Relaxed crystal structures

HeNi48N16 (P312), no spin, relaxed in r2SCAN:
{"group": "P312", "cell": {"a": 9.19, "c": 8.539}, "sites": [["He", "1a", 0, 0, 0], ["Ni", "6l", 0.1815, 0.1898, 0.142], ["Ni", "6l", 0.6627, 0.1658, 0.126], ["Ni", "6l", 0.1651, 0.6606, 0.1242], ["Ni", "6l", 0.6693, 0.6669, 0.1235], ["Ni", "6l", 0.1663, 0.0012, 0.3756], ["Ni", "6l", 0.662, 0.0014, 0.3811], ["Ni", "6l", 0.166, 0.4993, 0.3742], ["Ni", "6l", 0.6624, 0.498, 0.3755], ["N", "1e", "2/3", "1/3", 0], ["N", "3j", 0.1688, 0.8312, 0], ["N", "1f", "2/3", "1/3", 0.5], ["N", "3k", 0.1665, 0.8335, 0.5], ["N", "2h", "1/3", "2/3", 0.2509], ["N", "6l", 0.3381, 0.1687, 0.2538]]}

Ni3N (P6322), relaxed in revTPSS:
{"group": "P6_322", "cell": {"a": 4.558, "c": 4.234}, "sites": [["Ni", "6g", 0.3262, 0, 0], ["N", "2c", "1/3", "2/3", 0.25]]}
